Relaxed structures: Imma Zn2SnO4(001) [spinel (100)] on Pm-3m BaSnO3(110)

2 cells of Zn2SnO4(001) on 3 of BaSnO3(110), with [100] along [1-10]; the film is strained by −0.8% and −2.6% in the plane and +2.1% along its normal. The learned potential PET-MAD placed the film on the substrate, for up to three pairs of terminations. DFT then relaxed up to 6 Å on each side of the interface, with the rest of the substrate held and the rest of the film rigid, and the same atoms of each slab alone.

The interface (21 Ba, 159 O, 45 Sn and 48 Zn atoms), relaxed in r2SCAN+rVV10:
273
Lattice="0 5.8312 0 -12.3698 0 0 0 0 60.48" pbc="T T F"
O -10.307 4.471 7.015
O -6.184 4.471 7.015
O -2.061 4.471 7.015
Ba -8.245 5.684 8.023
Ba -4.122 5.684 8.023
Ba 0.001 5.684 8.023
O -8.245 2.621 8.167
O -4.122 2.621 8.167
O 0.001 2.621 8.167
Sn -10.307 2.974 8.264
Sn -6.183 2.974 8.264
Sn -2.06 2.974 8.264
O -10.308 1.304 9.462
O -6.185 1.304 9.462
O -2.061 1.304 9.462
O -10.312 4.23 9.835
O -6.188 4.23 9.835
O -2.065 4.23 9.835
O -8.247 0.017 11.094
O -4.124 0.017 11.094
O -0.001 0.017 11.094
Ba -8.249 2.889 11.145
Ba -4.126 2.889 11.145
Ba -0.003 2.889 11.145
Sn -10.309 5.826 11.098
Sn -6.185 5.826 11.098
Sn -2.062 5.826 11.098
O -10.308 1.458 12.567
O -6.185 1.458 12.567
O -2.062 1.458 12.567
O -10.308 4.373 12.567
O -6.185 4.373 12.567
O -2.062 4.373 12.567
Ba -8.246 0 14.025
Ba -4.123 0 14.025
Ba 0 0 14.025
Sn -10.308 2.916 14.025
O -8.246 2.916 14.025
Sn -6.185 2.916 14.025
O -4.123 2.916 14.025
Sn -2.062 2.916 14.025
O 0 2.916 14.025
O -10.308 1.458 15.483
O -6.185 1.458 15.483
O -2.062 1.458 15.483
O -10.308 4.373 15.483
O -6.185 4.373 15.483
O -2.062 4.373 15.483
Sn -10.308 0 16.94
O -8.246 0 16.94
Sn -6.185 0 16.94
O -4.123 0 16.94
Sn -2.062 0 16.94
O 0 0 16.94
Ba -8.246 2.916 16.94
Ba -4.123 2.916 16.94
Ba 0 2.916 16.94
O -10.308 1.458 18.398
O -6.185 1.458 18.398
O -2.062 1.458 18.398
O -10.308 4.373 18.398
O -6.185 4.373 18.398
O -2.062 4.373 18.398
Ba -8.246 0 19.856
Ba -4.123 0 19.856
Ba 0 0 19.856
Sn -10.308 2.916 19.856
O -8.246 2.916 19.856
Sn -6.185 2.916 19.856
O -4.123 2.916 19.856
Sn -2.062 2.916 19.856
O 0 2.916 19.856
O -10.308 1.458 21.314
O -6.185 1.458 21.314
O -2.062 1.458 21.314
O -10.308 4.373 21.314
O -6.185 4.373 21.314
O -2.062 4.373 21.314
O -8.246 0.018 22.677
Ba -8.246 2.896 22.696
Ba -4.118 2.909 22.708
Ba -0.005 2.909 22.708
O -12.357 0.037 22.767
O -4.135 0.037 22.766
Sn -2.061 0 22.793
Sn -10.293 5.819 22.798
Sn -6.2 5.819 22.798
O -10.279 4.199 24.023
O -6.214 4.199 24.024
O -2.062 4.223 24.014
O -2.061 1.275 24.431
O -10.216 1.217 24.484
O -6.275 1.217 24.484
Sn -10.297 2.925 25.529
Sn -6.194 2.925 25.53
Sn -2.061 2.97 25.549
O -4.12 2.683 25.614
O -0.001 2.683 25.612
O -8.246 2.78 25.814
Ba -4.101 0.003 26.042
Ba -0.02 0.003 26.04
Ba -8.245 5.758 26.332
O -2.06 4.418 26.841
O -10.467 4.293 26.912
O -6.023 4.292 26.913
Zn -11.285 3.717 28.529
Zn -5.199 3.714 28.528
O -3.551 0.466 28.688
O -0.56 0.465 28.687
O -9.653 0.619 28.741
O -6.828 0.62 28.74
Zn -2.057 4.862 28.799
Zn -8.241 1.981 29.136
Zn -2.056 1.708 29.164
O -3.492 3.367 29.226
O -0.622 3.366 29.226
O -9.582 3.519 29.375
O -6.901 3.518 29.376
Zn -8.24 5.151 29.378
Zn -11.322 0.607 29.828
Zn -5.16 0.607 29.828
O -2.057 2.045 31.247
O -2.057 4.845 31.25
O -11.342 2.064 31.285
O -5.141 2.062 31.286
Sn -3.592 3.47 31.27
Sn -0.523 3.47 31.27
O -11.336 4.852 31.253
O -5.147 4.854 31.254
O -8.241 2.061 31.367
Sn -9.788 3.447 31.377
Sn -6.694 3.447 31.377
O -8.241 4.862 31.409
Zn -2.056 0.521 32.547
Zn -8.241 0.564 32.652
O -3.681 3.457 33.319
O -0.431 3.456 33.318
O -9.908 3.457 33.396
O -6.575 3.457 33.397
Zn -11.367 1.99 33.501
Zn -5.114 1.99 33.501
Zn -11.361 4.922 33.5
Zn -5.122 4.922 33.5
O -9.903 0.542 33.686
O -6.579 0.543 33.686
O -3.677 0.537 33.676
O -0.435 0.538 33.675
Zn -8.241 3.457 34.447
Zn -2.056 3.457 34.447
Sn -9.787 0.54 35.719
Sn -6.695 0.541 35.719
Sn -3.602 0.54 35.719
Sn -0.51 0.541 35.719
O -11.331 1.931 35.699
O -8.239 1.931 35.74
O -5.146 1.931 35.699
O -2.054 1.931 35.74
O -11.335 4.979 35.7
O -8.242 4.979 35.739
O -5.15 4.979 35.7
O -2.057 4.979 35.739
Zn -11.332 3.456 36.992
Zn -5.147 3.456 36.992
O -9.698 0.537 37.765
O -6.784 0.54 37.766
O -3.513 0.537 37.765
O -0.599 0.54 37.766
Zn -8.242 1.995 37.931
Zn -2.057 1.995 37.931
Zn -8.24 4.912 37.928
Zn -2.055 4.912 37.928
O -9.698 3.453 38.093
O -6.784 3.453 38.092
O -3.514 3.453 38.093
O -0.599 3.453 38.092
Zn -11.334 0.541 38.867
Zn -5.149 0.541 38.867
O -8.243 2.064 40.119
O -2.058 2.064 40.119
Sn -9.787 3.457 40.138
Sn -6.695 3.455 40.139
Sn -3.602 3.457 40.138
Sn -0.51 3.455 40.139
O -8.238 4.847 40.118
O -2.053 4.847 40.118
O -11.335 2.064 40.159
O -5.15 2.064 40.159
O -11.332 4.847 40.159
O -5.147 4.847 40.159
Zn -8.24 0.541 41.411
Zn -2.055 0.541 41.411
O -9.877 3.455 42.185
O -6.606 3.453 42.185
O -3.692 3.455 42.185
O -0.421 3.453 42.185
Zn -11.333 1.996 42.347
Zn -5.148 1.996 42.347
Zn -11.334 4.911 42.351
Zn -5.149 4.911 42.351
O -9.876 0.538 42.511
O -6.606 0.537 42.512
O -3.692 0.538 42.511
O -0.421 0.537 42.512
Zn -8.241 3.457 43.287
Zn -2.056 3.457 43.287
O -11.331 1.931 44.538
O -5.146 1.931 44.538
O -11.335 4.979 44.539
O -5.15 4.979 44.539
Sn -9.787 0.54 44.558
Sn -6.695 0.541 44.558
Sn -3.602 0.54 44.558
Sn -0.51 0.541 44.558
O -8.239 1.931 44.579
O -2.054 1.931 44.579
O -8.242 4.979 44.578
O -2.057 4.979 44.578
Zn -11.332 3.456 45.831
Zn -5.147 3.456 45.831
O -9.698 0.537 46.604
O -6.784 0.54 46.605
O -3.513 0.537 46.604
O -0.599 0.54 46.605
Zn -8.242 1.995 46.771
Zn -2.057 1.995 46.771
Zn -8.24 4.912 46.767
Zn -2.055 4.912 46.767
O -9.698 3.453 46.932
O -6.784 3.453 46.931
O -3.514 3.453 46.932
O -0.599 3.453 46.931
Zn -11.334 0.541 47.706
Zn -5.149 0.541 47.706
O -8.242 2.07 48.923
O -2.057 2.07 48.923
O -8.239 4.84 48.921
O -2.054 4.84 48.921
O -11.333 2.068 49
O -5.148 2.068 49
Sn -9.786 3.456 48.979
Sn -6.694 3.454 48.978
Sn -3.601 3.456 48.979
Sn -0.509 3.454 48.978
O -11.333 4.84 48.999
O -5.148 4.84 48.999
Zn -8.24 0.539 50.177
Zn -2.055 0.539 50.177
O -9.855 3.454 51.036
O -6.628 3.453 51.035
O -3.67 3.454 51.036
O -0.443 3.453 51.035
O -9.877 0.539 51.23
O -6.605 0.537 51.231
O -3.693 0.539 51.23
O -0.42 0.537 51.231
Zn -11.334 2.021 51.195
Zn -5.149 2.021 51.195
Zn -11.334 4.886 51.198
Zn -5.149 4.886 51.198
Zn -8.241 3.455 52.215
Zn -2.056 3.455 52.215
Sn -9.785 0.539 53.241
Sn -6.695 0.54 53.243
Sn -3.6 0.539 53.241
Sn -0.51 0.54 53.243
O -11.332 1.863 53.377
O -5.147 1.863 53.377
O -11.333 5.047 53.377
O -5.148 5.047 53.377
O -8.241 1.872 53.462
O -2.056 1.872 53.462
O -8.24 5.038 53.46
O -2.055 5.038 53.46

The strained slab of Imma Zn2SnO4(001) [spinel (100)] alone (96 O, 24 Sn and 48 Zn atoms), relaxed in r2SCAN+rVV10:
168
Lattice="0 5.8312 0 -12.3698 0 0 0 0 38.4" pbc="T T F"
O -6.308 0.011 6.827
O -0.139 0.029 6.843
Zn -11.435 4.294 6.827
Zn -5.246 4.269 6.823
O -9.485 0.595 7.023
O -3.291 0.588 7.013
Zn -2.15 2.024 7.164
Zn -8.368 2.051 7.157
O -9.739 3.599 7.349
O -3.547 3.578 7.345
Zn -8.092 5.133 7.273
Zn -1.919 5.106 7.266
O -6.895 3.251 7.372
O -0.705 3.258 7.375
Zn -4.969 0.748 8.006
Zn -11.161 0.754 8.025
O -11.303 2.088 9.436
O -8.283 2.08 9.433
O -5.119 2.074 9.428
O -2.088 2.074 9.431
Sn -6.709 3.413 9.434
Sn -0.525 3.422 9.439
Sn -9.777 3.518 9.425
Sn -3.592 3.504 9.42
O -11.356 4.838 9.404
O -5.17 4.825 9.398
O -8.199 4.864 9.409
O -2.021 4.859 9.412
Zn -8.238 0.554 10.707
Zn -2.054 0.551 10.707
O -6.597 3.442 11.469
O -0.412 3.448 11.473
O -9.874 3.489 11.467
O -3.689 3.479 11.463
Zn -11.311 2.016 11.641
Zn -5.127 2.009 11.638
Zn -11.345 4.931 11.606
Zn -5.159 4.925 11.601
O -6.598 0.544 11.791
O -3.694 0.543 11.791
O -0.413 0.549 11.791
O -9.879 0.55 11.792
Zn -8.239 3.453 12.559
Zn -2.054 3.453 12.559
Sn -9.785 0.536 13.831
Sn -6.692 0.537 13.83
Sn -3.6 0.536 13.831
Sn -0.507 0.537 13.83
O -11.329 1.928 13.81
O -5.144 1.928 13.81
O -11.333 4.976 13.811
O -5.148 4.976 13.811
O -8.237 1.927 13.851
O -2.052 1.927 13.851
O -8.24 4.975 13.851
O -2.055 4.975 13.851
Zn -11.33 3.452 15.103
Zn -5.145 3.452 15.103
O -9.696 0.533 15.877
O -6.782 0.536 15.877
O -3.511 0.533 15.877
O -0.597 0.536 15.877
Zn -8.239 1.992 16.043
Zn -2.054 1.992 16.043
Zn -8.238 4.908 16.039
Zn -2.053 4.908 16.039
O -9.696 3.449 16.204
O -6.782 3.449 16.203
O -3.511 3.449 16.204
O -0.597 3.449 16.203
Zn -11.331 0.537 16.979
Zn -5.146 0.537 16.979
O -8.241 2.06 18.231
O -2.056 2.06 18.231
Sn -9.785 3.453 18.25
Sn -3.6 3.453 18.25
O -8.236 4.843 18.23
O -2.051 4.843 18.23
O -11.332 2.06 18.27
O -5.147 2.06 18.27
Sn -6.692 3.451 18.25
Sn -0.507 3.451 18.25
O -11.329 4.843 18.271
O -5.145 4.843 18.271
Zn -8.238 0.537 19.523
Zn -2.053 0.537 19.523
O -6.604 3.449 20.296
O -0.419 3.449 20.296
O -9.874 3.451 20.297
O -3.689 3.451 20.297
Zn -11.33 1.992 20.459
Zn -5.145 1.992 20.459
Zn -11.332 4.907 20.462
Zn -5.147 4.907 20.462
O -9.874 0.534 20.623
O -6.604 0.534 20.624
O -3.689 0.534 20.623
O -0.419 0.534 20.624
Zn -8.239 3.453 21.398
Zn -2.054 3.453 21.398
O -11.329 1.928 22.649
O -5.144 1.928 22.649
Sn -9.785 0.536 22.67
Sn -6.692 0.537 22.669
Sn -3.6 0.536 22.67
Sn -0.507 0.537 22.669
O -8.237 1.927 22.69
O -2.052 1.927 22.69
O -11.333 4.976 22.65
O -8.24 4.975 22.69
O -5.148 4.976 22.65
O -2.055 4.975 22.69
Zn -11.33 3.452 23.942
Zn -5.145 3.452 23.942
O -9.696 0.533 24.716
O -6.782 0.536 24.716
O -3.511 0.533 24.716
O -0.597 0.536 24.716
Zn -8.239 1.992 24.882
Zn -2.054 1.992 24.882
Zn -8.238 4.908 24.878
Zn -2.053 4.908 24.878
O -9.696 3.449 25.043
O -6.782 3.449 25.043
O -3.511 3.449 25.043
O -0.597 3.449 25.043
Zn -11.331 0.537 25.818
Zn -5.146 0.537 25.818
O -8.239 2.066 27.035
O -2.054 2.066 27.035
O -8.236 4.836 27.033
O -2.051 4.836 27.033
O -11.331 2.065 27.111
O -5.146 2.065 27.111
Sn -9.784 3.452 27.09
Sn -6.692 3.45 27.089
Sn -3.599 3.452 27.09
Sn -0.507 3.45 27.089
O -11.331 4.837 27.11
O -5.146 4.837 27.11
Zn -8.237 0.535 28.288
Zn -2.053 0.535 28.288
O -9.853 3.45 29.148
O -6.626 3.45 29.147
O -3.668 3.45 29.148
O -0.441 3.45 29.147
O -9.875 0.535 29.341
O -6.602 0.533 29.343
O -3.69 0.535 29.341
O -0.417 0.533 29.343
Zn -11.331 2.017 29.306
Zn -5.146 2.017 29.306
Zn -11.332 4.882 29.31
Zn -5.147 4.882 29.31
Zn -8.239 3.451 30.327
Zn -2.054 3.451 30.327
Sn -9.782 0.535 31.353
Sn -6.693 0.536 31.354
Sn -3.597 0.535 31.353
Sn -0.508 0.536 31.354
O -11.329 1.86 31.488
O -5.144 1.86 31.488
O -11.33 5.043 31.489
O -5.145 5.043 31.489
O -8.238 1.868 31.573
O -2.053 1.868 31.573
O -8.238 5.034 31.572
O -2.053 5.034 31.572

The interface (21 Ba, 159 O, 45 Sn and 48 Zn atoms), relaxed in r2SCAN+rVV10:
273
Lattice="0 5.8312 0 -12.3698 0 0 0 0 60.48" pbc="T T F"
O -10.307 4.471 6.97
O -6.184 4.471 6.97
O -2.061 4.471 6.97
Ba -8.245 5.684 7.978
Ba -4.122 5.684 7.978
Ba 0.001 5.684 7.978
O -8.245 2.621 8.122
O -4.122 2.621 8.122
O 0.001 2.621 8.122
Sn -10.307 2.974 8.219
Sn -6.183 2.974 8.219
Sn -2.06 2.974 8.219
O -10.308 1.304 9.418
O -6.185 1.304 9.418
O -2.061 1.304 9.418
O -10.312 4.23 9.79
O -6.188 4.23 9.79
O -2.065 4.23 9.79
O -8.247 0.017 11.049
O -4.124 0.017 11.049
O -0.001 0.017 11.049
Ba -8.249 2.889 11.1
Ba -4.126 2.889 11.1
Ba -0.003 2.889 11.1
Sn -10.309 5.826 11.053
Sn -6.185 5.826 11.053
Sn -2.062 5.826 11.053
O -10.308 1.458 12.522
O -6.185 1.458 12.522
O -2.062 1.458 12.522
O -10.308 4.373 12.522
O -6.185 4.373 12.522
O -2.062 4.373 12.522
Ba -8.246 0 13.98
Ba -4.123 0 13.98
Ba 0 0 13.98
Sn -10.308 2.916 13.98
O -8.246 2.916 13.98
Sn -6.185 2.916 13.98
O -4.123 2.916 13.98
Sn -2.062 2.916 13.98
O 0 2.916 13.98
O -10.308 1.458 15.438
O -6.185 1.458 15.438
O -2.062 1.458 15.438
O -10.308 4.373 15.438
O -6.185 4.373 15.438
O -2.062 4.373 15.438
Sn -10.308 0 16.896
O -8.246 0 16.896
Sn -6.185 0 16.896
O -4.123 0 16.896
Sn -2.062 0 16.896
O 0 0 16.896
Ba -8.246 2.916 16.896
Ba -4.123 2.916 16.896
Ba 0 2.916 16.896
O -10.308 1.458 18.353
O -6.185 1.458 18.353
O -2.062 1.458 18.353
O -10.308 4.373 18.353
O -6.185 4.373 18.353
O -2.062 4.373 18.353
Ba -8.246 0 19.811
Ba -4.123 0 19.811
Ba 0 0 19.811
Sn -10.308 2.916 19.811
O -8.246 2.916 19.811
Sn -6.185 2.916 19.811
O -4.123 2.916 19.811
Sn -2.062 2.916 19.811
O 0 2.916 19.811
O -10.308 1.458 21.269
O -6.185 1.458 21.269
O -2.062 1.458 21.269
O -10.308 4.373 21.269
O -6.185 4.373 21.269
O -2.062 4.373 21.269
O -12.367 0.025 22.568
Ba -12.367 2.909 22.631
Ba -8.274 2.926 22.635
Ba -4.095 2.921 22.621
O -8.272 0.034 22.682
Sn -6.208 5.827 22.737
Sn -10.331 0.003 22.796
Sn -2.018 0 22.776
O -4.096 0.078 22.778
O -10.367 4.164 23.928
O -6.112 4.202 23.928
O -2.059 4.193 23.975
O -6.237 1.135 24.449
O -10.486 1.205 24.52
O -1.853 1.201 24.522
O -4.128 2.616 25.403
O -8.237 2.666 25.403
Sn -6.196 2.906 25.388
Sn -2.028 2.947 25.499
Sn -10.32 2.967 25.47
Ba -4.167 5.786 25.793
O -12.359 2.95 25.997
Ba -8.153 0.184 26.441
O -6.158 4.248 26.803
O -9.927 4.204 26.926
O -2.425 4.267 26.882
Ba -0.104 0.226 27.01
O -1.49 2.189 28.648
O -7.691 2.32 28.619
O -10.795 2.081 28.744
O -4.577 2.32 28.672
Sn -9.287 3.608 28.825
Sn -6.123 3.721 28.794
Sn -3.001 3.671 28.8
O -4.519 5.074 28.803
O -7.781 5.012 28.902
O -10.926 4.89 29.093
O -1.323 4.893 29.077
Sn -12.309 3.396 29.15
Zn -4.59 0.794 30.043
Zn -10.786 0.636 30.251
O -6.231 3.585 30.834
Zn -7.668 2.089 30.916
O -9.158 3.502 30.873
O -2.983 3.555 30.863
Zn -7.7 5.021 31.023
O -0.066 3.442 31.128
Zn -1.527 5.03 31.101
O -9.131 0.655 31.237
O -6.224 0.688 31.189
O -2.999 0.663 31.236
Zn -1.61 2.114 31.172
O -0.085 0.664 31.262
Zn -4.623 3.582 31.967
Zn -10.708 3.561 32.072
Sn -6.155 0.677 33.248
O -7.69 2.063 33.239
O -7.687 5.099 33.227
Sn -3.082 0.645 33.282
Sn -12.339 0.659 33.287
Sn -9.218 0.67 33.28
O -10.777 2.035 33.325
O -1.537 2.032 33.287
O -4.608 2.06 33.286
O -10.774 5.112 33.296
O -4.624 5.095 33.281
O -1.525 5.096 33.251
Zn -7.698 3.575 34.54
Zn -1.514 3.575 34.54
O -12.249 0.655 35.313
O -9.335 0.658 35.314
O -6.064 0.655 35.313
O -3.15 0.658 35.314
Zn -10.793 2.114 35.479
Zn -4.608 2.114 35.479
Zn -10.791 5.03 35.476
Zn -4.606 5.03 35.476
O -12.249 3.571 35.641
O -9.335 3.572 35.64
O -6.064 3.571 35.641
O -3.15 3.572 35.64
Zn -7.7 0.659 36.415
Zn -1.515 0.659 36.415
O -10.794 2.182 37.667
O -7.7 2.182 37.707
O -4.609 2.182 37.667
O -1.516 2.182 37.707
Sn -12.338 3.575 37.686
Sn -9.245 3.574 37.687
Sn -6.153 3.575 37.686
Sn -3.061 3.574 37.687
O -10.789 4.965 37.666
O -7.698 4.965 37.707
O -4.604 4.965 37.666
O -1.513 4.965 37.707
Zn -10.791 0.659 38.959
Zn -4.606 0.659 38.959
O -9.157 3.571 39.733
O -6.242 3.574 39.733
O -2.972 3.571 39.733
O -0.058 3.574 39.733
Zn -7.699 2.114 39.895
Zn -1.514 2.114 39.895
Zn -7.7 5.029 39.899
Zn -1.515 5.029 39.899
O -9.157 0.656 40.06
O -6.242 0.656 40.059
O -2.972 0.656 40.06
O -0.058 0.656 40.059
Zn -10.792 3.575 40.835
Zn -4.607 3.575 40.835
Sn -12.338 0.658 42.106
Sn -9.245 0.659 42.106
Sn -6.153 0.658 42.106
Sn -3.06 0.659 42.106
O -10.79 2.049 42.127
O -7.697 2.05 42.086
O -4.605 2.049 42.127
O -1.512 2.05 42.086
O -10.793 5.098 42.126
O -7.701 5.098 42.087
O -4.608 5.098 42.126
O -1.516 5.098 42.087
Zn -7.698 3.575 43.379
Zn -1.514 3.575 43.379
O -12.249 0.655 44.152
O -9.335 0.658 44.153
O -6.064 0.655 44.152
O -3.15 0.658 44.153
Zn -10.793 2.114 44.319
Zn -4.608 2.114 44.319
Zn -10.791 5.03 44.315
Zn -4.606 5.03 44.315
O -12.249 3.571 44.48
O -9.335 3.572 44.479
O -6.064 3.571 44.48
O -3.15 3.572 44.479
Zn -7.7 0.659 45.254
Zn -1.515 0.659 45.254
O -10.794 2.182 46.507
O -7.7 2.182 46.546
O -4.609 2.182 46.507
O -1.516 2.182 46.546
Sn -12.338 3.575 46.525
Sn -9.245 3.574 46.526
Sn -6.153 3.575 46.525
Sn -3.061 3.574 46.526
O -10.789 4.965 46.505
O -7.698 4.965 46.546
O -4.604 4.965 46.505
O -1.513 4.965 46.546
Zn -10.791 0.659 47.798
Zn -4.606 0.659 47.798
O -9.157 3.571 48.572
O -6.242 3.574 48.572
O -2.972 3.571 48.572
O -0.058 3.574 48.572
Zn -7.699 2.114 48.735
Zn -1.514 2.114 48.735
Zn -7.7 5.029 48.738
Zn -1.515 5.029 48.738
O -9.15 0.657 48.873
O -6.249 0.657 48.872
O -2.965 0.657 48.873
O -0.064 0.657 48.872
Zn -10.792 3.573 49.654
Zn -4.607 3.573 49.654
Sn -12.321 0.656 50.913
Sn -9.264 0.657 50.914
Sn -6.136 0.656 50.913
Sn -3.079 0.657 50.914
O -10.792 2.038 50.923
O -4.607 2.038 50.923
O -10.793 5.106 50.923
O -4.608 5.106 50.923
O -7.699 2.018 50.965
O -1.514 2.018 50.965
O -7.7 5.126 50.968
O -1.516 5.126 50.968
Zn -7.698 3.568 52.374
Zn -1.513 3.568 52.374
O -12.139 0.653 53.028
O -9.442 0.654 53.029
O -5.955 0.653 53.028
O -3.257 0.654 53.029
Zn -10.791 2.281 53.128
Zn -4.606 2.281 53.128
Zn -10.791 4.857 53.121
Zn -4.607 4.857 53.121
O -12.237 3.572 53.305
O -9.347 3.572 53.301
O -6.052 3.572 53.305
O -3.162 3.572 53.301
Zn -7.698 0.636 53.512
Zn -1.514 0.636 53.512

The strained slab of Imma Zn2SnO4(001) [spinel (100)] alone (96 O, 24 Sn and 48 Zn atoms), relaxed in r2SCAN+rVV10:
168
Lattice="0 5.8312 0 -12.3698 0 0 0 0 38.4" pbc="T T F"
O -10.787 2.307 6.843
O -4.603 2.308 6.844
O -10.788 4.977 6.843
O -4.603 4.976 6.844
O -7.696 2.319 6.91
O -1.51 2.319 6.91
O -7.695 4.965 6.911
O -1.51 4.965 6.911
Sn -12.331 3.642 7.048
Sn -9.244 3.642 7.048
Sn -6.147 3.642 7.048
Sn -3.058 3.642 7.048
Zn -10.788 0.726 8.099
Zn -4.603 0.726 8.099
Zn -7.695 2.157 9.107
Zn -1.51 2.158 9.108
O -9.156 3.641 9.055
O -6.234 3.641 9.055
O -2.971 3.642 9.055
O -0.05 3.642 9.055
Zn -7.696 5.125 9.109
Zn -1.51 5.125 9.108
O -9.174 0.726 9.268
O -6.217 0.726 9.267
O -2.989 0.726 9.267
O -0.032 0.726 9.267
Zn -10.788 3.642 10.13
Zn -4.603 3.642 10.13
Sn -12.335 0.726 11.323
Sn -9.241 0.727 11.324
Sn -6.15 0.727 11.323
Sn -3.056 0.727 11.324
O -7.695 2.112 11.296
O -1.51 2.112 11.297
O -7.696 5.172 11.296
O -1.511 5.172 11.296
O -10.788 2.108 11.37
O -4.603 2.108 11.37
O -10.788 5.176 11.369
O -4.603 5.176 11.369
Zn -7.695 3.643 12.592
Zn -1.51 3.643 12.592
O -12.245 0.724 13.365
O -9.331 0.727 13.366
O -6.06 0.724 13.365
O -3.146 0.727 13.366
Zn -10.789 2.182 13.532
Zn -4.604 2.182 13.532
Zn -10.787 5.098 13.528
Zn -4.602 5.098 13.528
O -12.245 3.64 13.693
O -9.331 3.64 13.692
O -6.061 3.64 13.693
O -3.146 3.64 13.692
Zn -7.696 0.728 14.467
Zn -1.511 0.728 14.467
O -10.79 2.251 15.72
O -4.605 2.251 15.72
Sn -12.334 3.643 15.738
Sn -9.242 3.642 15.739
Sn -6.149 3.643 15.738
Sn -3.057 3.642 15.739
O -10.785 5.034 15.719
O -4.601 5.034 15.719
O -7.697 2.251 15.759
O -1.512 2.251 15.759
O -7.694 5.033 15.759
O -1.509 5.033 15.759
Zn -10.787 0.728 17.011
Zn -4.602 0.728 17.011
O -9.153 3.64 17.785
O -6.239 3.642 17.785
O -2.968 3.64 17.785
O -0.054 3.642 17.785
Zn -7.695 2.183 17.948
Zn -1.51 2.183 17.948
Zn -7.696 5.098 17.951
Zn -1.511 5.098 17.951
O -9.153 0.724 18.113
O -6.239 0.725 18.112
O -2.968 0.724 18.113
O -0.054 0.725 18.112
Zn -10.788 3.643 18.887
Zn -4.603 3.643 18.887
O -7.693 2.118 20.138
O -1.508 2.118 20.138
O -7.697 5.166 20.139
O -1.513 5.166 20.139
Sn -12.334 0.727 20.158
Sn -9.242 0.728 20.158
Sn -6.149 0.727 20.158
Sn -3.057 0.728 20.158
O -10.786 2.118 20.179
O -4.601 2.118 20.179
O -10.789 5.166 20.178
O -4.604 5.166 20.178
Zn -7.695 3.643 21.431
Zn -1.51 3.643 21.431
O -12.245 0.724 22.204
O -9.331 0.727 22.205
O -6.06 0.724 22.204
O -3.146 0.727 22.205
Zn -10.789 2.182 22.371
Zn -4.604 2.182 22.371
Zn -10.787 5.098 22.367
Zn -4.602 5.098 22.367
O -12.245 3.64 22.532
O -9.331 3.64 22.531
O -6.061 3.64 22.532
O -3.146 3.64 22.531
Zn -7.696 0.728 23.306
Zn -1.511 0.728 23.306
O -10.79 2.251 24.559
O -7.697 2.251 24.598
O -4.605 2.251 24.559
O -1.512 2.251 24.598
Sn -12.334 3.643 24.578
Sn -9.242 3.642 24.578
Sn -6.149 3.643 24.578
Sn -3.057 3.642 24.578
O -10.785 5.034 24.558
O -7.694 5.033 24.599
O -4.601 5.034 24.558
O -1.509 5.033 24.599
Zn -10.787 0.728 25.851
Zn -4.602 0.728 25.851
O -9.153 3.64 26.624
O -6.239 3.642 26.625
O -2.968 3.64 26.624
O -0.054 3.642 26.625
Zn -7.695 2.183 26.787
Zn -1.51 2.183 26.787
Zn -7.696 5.098 26.79
Zn -1.511 5.098 26.79
O -9.146 0.725 26.925
O -6.245 0.725 26.924
O -2.961 0.725 26.925
O -0.06 0.725 26.924
Zn -10.788 3.641 27.706
Zn -4.603 3.641 27.706
Sn -12.317 0.725 28.965
Sn -9.26 0.726 28.966
Sn -6.132 0.725 28.965
Sn -3.075 0.726 28.966
O -10.789 2.106 28.975
O -7.695 2.087 29.018
O -4.604 2.106 28.975
O -1.51 2.087 29.018
O -10.789 5.174 28.975
O -7.697 5.194 29.02
O -4.604 5.174 28.975
O -1.512 5.194 29.02
Zn -7.694 3.636 30.426
Zn -1.509 3.636 30.426
O -12.136 0.721 31.08
O -9.438 0.723 31.081
O -5.951 0.721 31.08
O -3.254 0.723 31.081
Zn -10.788 2.349 31.18
Zn -4.603 2.349 31.18
Zn -10.788 4.926 31.173
Zn -4.603 4.926 31.173
O -12.233 3.64 31.357
O -9.344 3.64 31.354
O -6.048 3.64 31.357
O -3.159 3.64 31.354
Zn -7.695 0.705 31.564
Zn -1.51 0.705 31.564
